Relaxed structures: P63/mmc Mg(0001) on P63/mmc Zr(0001)

1 cell of Mg(0001) on 1 of Zr(0001), with [1-210] along [11-20]; the film is strained by +3.0% and +3.0% in the plane and −1.4% along its normal. The learned potential PET-MAD placed the film on the substrate, for up to three pairs of terminations. DFT then relaxed up to 6 Å on each side of the interface, with the rest of the substrate held and the rest of the film rigid, and the same atoms of each slab alone.

The interface (Mg5Zr5), relaxed in r2SCAN+rVV10:
10
Lattice="3.2363 0 0 -1.6182 2.8027 0 0 0 38.4" pbc="T T F"
Zr 1.607 0.934 7.697
Zr 0.001 1.866 10.124
Zr 1.618 0.934 12.732
Zr 0.002 1.87 15.313
Zr 1.618 0.924 17.825
Mg 0.004 1.864 20.434
Mg 1.621 0.933 22.99
Mg 0.007 1.866 25.545
Mg 1.63 0.93 28.124
Mg 0.009 1.866 30.703

The strained slab of P63/mmc Mg(0001) alone (Mg5), relaxed in r2SCAN+rVV10:
5
Lattice="3.2363 0 0 -1.6182 2.8027 0 0 0 24" pbc="T T F"
Mg 0.006 1.866 6.853
Mg 1.625 0.932 9.428
Mg 0.007 1.866 11.988
Mg 1.63 0.93 14.567
Mg 0.009 1.866 17.147
